Relaxed structures from a DFT study of As on Si's site next to N on C's site in SiC (P63mc); 4H polytype, on the Si site with 4 C at 1.88 to 1.89 Å and the C site with 4 Si at 1.88 to 1.90 Å

They can include metastable forms, forms that only their symmetry keeps from distorting, and reference structures, such as a clean host or a free molecule. Many lattices were held, and may come from another functional. Learned potentials proposed many of the starting structures, and made any amorphous part.

A supercell with the defect (1 As, 79 C, 1 N and 79 Si atoms), relaxed in r2SCAN:
160
Lattice="-6.1558 10.6622 0 7.6948 -2.6655 -10.0772 -12.3116 -5.3311 0" pbc="T T T"
Si -6.149 -5.314 -10.075
Si -1.531 -2.673 -10.076
Si 1.539 -2.626 -10.06
Si 4.63 -2.612 -10.062
Si -6.175 -0.041 -10.072
Si 0.013 -0.023 -10.073
Si 3.075 0.015 -10.075
Si 4.601 2.659 -10.075
Si -0.003 5.339 -10.074
As -3.071 5.371 -10.007
C -6.152 -5.317 -8.186
C -3.072 -5.329 -8.189
C -7.7 -2.659 -8.184
C -4.616 -2.665 -8.187
C -1.537 -2.664 -8.186
C 1.537 -2.636 -8.172
C 4.621 -2.636 -8.176
C -9.235 0.006 -8.189
C -6.155 -0.004 -8.183
C -3.079 -0.004 -8.188
C -0.004 0.011 -8.185
C 3.074 0.016 -8.186
C -10.768 2.671 -8.19
C -7.683 2.669 -8.199
C -4.586 2.682 -8.236
C -1.572 2.687 -8.236
C 1.527 2.678 -8.194
C -6.146 5.338 -8.192
C -0.007 5.342 -8.188
C -3.077 5.422 -8.053
Si -4.615 -6.215 -7.561
Si -3.077 -3.552 -7.555
Si -6.156 -3.545 -7.552
Si 0.004 -3.543 -7.553
Si -7.698 -0.883 -7.552
Si -1.539 -0.886 -7.556
Si 4.617 -0.867 -7.554
Si -9.228 1.783 -7.562
Si -6.14 1.783 -7.579
Si -3.078 1.778 -7.567
Si -0.018 1.794 -7.576
Si 3.07 1.789 -7.557
Si -7.685 4.444 -7.566
Si -4.614 4.454 -7.551
Si 1.534 4.453 -7.558
Si -0.002 7.123 -7.554
Si -4.615 -0.894 -7.55
Si 1.533 -0.866 -7.545
Si -1.542 4.458 -7.548
Si -3.078 7.175 -7.508
C -7.703 -6.212 -5.666
C -6.156 -3.551 -5.656
C -3.077 -3.556 -5.657
C -9.239 -3.545 -5.661
C -10.775 -0.88 -5.663
C -7.695 -0.884 -5.66
C -1.541 -0.885 -5.662
C 1.533 -0.873 -5.653
C -12.315 1.784 -5.66
C -9.229 1.78 -5.667
C -6.143 1.779 -5.68
C -3.079 1.78 -5.67
C -0.011 1.79 -5.674
C -10.772 4.443 -5.669
C -7.685 4.439 -5.677
C -4.617 4.444 -5.661
C -1.541 4.448 -5.658
C -6.154 7.113 -5.657
C -4.615 -0.901 -5.647
C -3.081 7.143 -5.625
Si -6.164 -5.336 -5.054
Si -9.221 5.321 -5.057
Si -9.237 -5.322 -5.035
Si -7.695 -2.66 -5.037
Si -4.615 -2.681 -5.01
Si -1.539 -2.662 -5.037
Si -12.313 0.007 -5.036
Si -9.232 0.004 -5.038
Si -6.15 0.001 -5.041
Si -3.078 0.002 -5.037
Si -0.007 0.012 -5.039
Si -13.851 2.679 -5.025
Si -10.77 2.667 -5.04
Si -7.685 2.663 -5.048
Si -4.613 2.668 -5.04
Si -1.544 2.673 -5.037
Si 1.533 2.674 -5.042
Si -6.155 5.333 -5.04
Si -3.081 5.347 -5.039
Si -4.622 8.014 -5.021
C -10.774 -2.665 -3.152
C -6.147 -0.006 -3.153
C -10.77 2.657 -3.15
C -7.684 2.652 -3.161
C -4.616 2.666 -3.152
C -12.334 5.304 -3.182
C -9.208 5.304 -3.184
C -6.157 5.331 -3.151
C -9.234 -5.331 -3.147
C -7.692 -2.665 -3.148
C -4.614 -2.717 -3.083
C -12.314 -0.001 -3.148
C -9.23 -0.003 -3.148
C -3.08 0.001 -3.148
C -0.004 0.007 -3.147
C -13.853 2.659 -3.144
C -1.543 2.668 -3.15
C -3.084 5.332 -3.15
C -7.697 8.001 -3.148
C -4.625 8.002 -3.138
Si -10.77 6.098 -2.552
Si -10.771 -4.441 -2.52
Si -7.687 -4.446 -2.534
Si -12.312 -1.777 -2.519
Si -9.232 -1.78 -2.52
Si -6.153 -1.779 -2.511
Si -3.075 -1.775 -2.511
Si -13.856 0.882 -2.517
Si -10.771 0.881 -2.517
Si -7.686 0.882 -2.517
Si -4.615 0.891 -2.516
Si -1.54 0.895 -2.513
Si -12.314 3.533 -2.513
Si -9.224 3.531 -2.521
Si -15.389 3.552 -2.516
Si -6.157 3.552 -2.522
Si -3.081 3.556 -2.518
Si -7.7 6.219 -2.535
Si -4.622 6.222 -2.518
Si -6.16 8.89 -2.515
N -10.774 5.611 -0.89
C -10.755 -4.444 -0.625
C -12.304 -1.776 -0.625
C -9.226 -1.787 -0.624
C -6.202 -1.693 -0.619
C -13.867 0.861 -0.622
C -10.77 0.865 -0.623
C -7.69 0.888 -0.621
C -4.615 0.909 -0.62
C -1.522 0.918 -0.618
C -15.389 3.548 -0.621
C -12.349 3.469 -0.619
C -9.2 3.479 -0.626
C -6.16 3.56 -0.626
C -3.08 3.556 -0.623
C -13.797 6.214 -0.64
C -7.748 6.223 -0.641
C -4.634 6.222 -0.623
C -6.16 8.889 -0.621
C -9.175 8.982 -0.619
Si -12.289 5.241 -0.059
Si -9.259 5.248 -0.06
Si -12.306 -5.323 0.001
Si -10.767 -2.667 -0.001
Si -7.687 -2.667 0.001
Si -12.313 -0.007 0
Si -10.772 2.633 -0.005
Si -15.366 5.328 -0.008
Si -6.182 5.337 -0.006
Si -4.622 8.001 0
